Relaxed structures: P-3m1 ZrTe2(0001) on P21/m Nb2Se3(10-1)

5 cells of ZrTe2(0001) on 2 of Nb2Se3(10-1), with [1-100] along [010]; the film is strained by +0.0% and −0.1% in the plane and +0.0% along its normal. The learned potential PET-MAD placed the film on the substrate, for up to three pairs of terminations. DFT then relaxed up to 6 Å on each side of the interface, with the rest of the substrate held and the rest of the film rigid, and the same atoms of each slab alone.

The interface (16 Nb, 24 Se, 20 Te and 10 Zr atoms), relaxed in r2SCAN+rVV10:
70
Lattice="-6.9056 0 0 -3.4528 -9.9641 0 0 0 36" pbc="T T F"
Se -7.769 -3.519 6.546
Se -4.316 -3.519 6.546
Se -6.037 -0.24 6.684
Se -2.584 -0.24 6.684
Se -6.037 -6.506 7.045
Se -2.584 -6.506 7.045
Nb -7.763 -8.343 7.513
Nb -4.31 -8.343 7.513
Nb -4.314 -1.645 8.258
Nb -0.861 -1.645 8.258
Nb -6.044 -4.06 8.389
Nb -2.591 -4.06 8.389
Nb -6.04 -7.306 9.558
Nb -2.587 -7.306 9.558
Se -7.766 -9.197 9.85
Se -4.313 -9.197 9.85
Se -6.04 -2.169 10.058
Se -2.587 -2.169 10.058
Se -7.764 -5.3 10.204
Se -4.311 -5.3 10.204
Se -6.037 -7.401 12.448
Se -2.584 -7.43 12.541
Se -4.313 -0.611 12.677
Se -0.848 -0.613 12.676
Se -6.034 -3.588 12.871
Se -2.581 -3.574 12.91
Nb -7.764 -5.456 13.206
Nb -4.306 -5.457 13.208
Nb -7.539 -8.62 14.278
Nb -4.534 -8.622 14.276
Nb -6.03 -1.321 14.442
Nb -2.58 -1.231 14.446
Nb -2.585 -4.456 15.291
Nb -6.037 -4.407 15.265
Se -7.738 -6.287 15.702
Se -4.336 -6.287 15.703
Se -9.489 -9.272 15.899
Se -7.774 -2.546 16.073
Se -4.298 -2.541 16.072
Se -6.035 -9.382 16.198
Te -6.015 -7.305 19.218
Te -2.559 -5.283 19.17
Te -6.004 -3.328 19.233
Te -9.452 -9.309 19.259
Te -2.55 -1.326 19.254
Zr -7.148 -9.292 21.017
Zr -3.706 -7.292 20.971
Zr -7.16 -5.314 20.987
Zr -3.705 -3.314 21.01
Zr -7.162 -1.33 21.017
Te -4.846 -9.276 22.762
Te -8.319 -7.284 22.753
Te -4.854 -5.313 22.755
Te -1.4 -3.329 22.767
Te -4.854 -1.326 22.772
Te -9.445 -9.282 25.956
Te -5.993 -7.289 25.956
Te -2.54 -5.296 25.956
Te -5.993 -3.304 25.956
Te -2.54 -1.311 25.956
Zr -7.148 -9.294 27.718
Zr -3.695 -7.301 27.718
Zr -7.148 -5.308 27.718
Zr -3.695 -3.316 27.718
Zr -7.148 -1.323 27.718
Te -4.843 -9.284 29.487
Te -8.296 -7.292 29.487
Te -4.843 -5.299 29.487
Te -1.39 -3.306 29.487
Te -4.843 -1.313 29.487

The strained slab of P-3m1 ZrTe2(0001) alone (20 Te and 10 Zr atoms), relaxed in r2SCAN+rVV10:
30
Lattice="-6.9056 0 0 -3.4528 -9.9641 0 0 0 24" pbc="T T F"
Te -9.435 -9.266 6.85
Te -5.982 -7.273 6.85
Te -2.529 -5.28 6.85
Te -5.982 -3.287 6.85
Te -2.529 -1.295 6.85
Zr -7.131 -9.27 8.618
Zr -3.678 -7.277 8.618
Zr -7.131 -5.284 8.618
Zr -3.678 -3.291 8.618
Zr -7.131 -1.299 8.618
Te -4.831 -9.265 10.38
Te -8.284 -7.272 10.38
Te -4.831 -5.279 10.38
Te -1.379 -3.287 10.38
Te -4.831 -1.294 10.38
Te -9.426 -9.26 13.62
Te -5.974 -7.268 13.62
Te -2.521 -5.275 13.62
Te -5.974 -3.282 13.62
Te -2.521 -1.289 13.62
Zr -7.129 -9.273 15.381
Zr -3.676 -7.28 15.381
Zr -7.129 -5.287 15.381
Zr -3.676 -3.294 15.381
Zr -7.129 -1.301 15.381
Te -4.824 -9.263 17.15
Te -8.277 -7.27 17.15
Te -4.824 -5.277 17.15
Te -1.371 -3.284 17.15
Te -4.824 -1.292 17.15
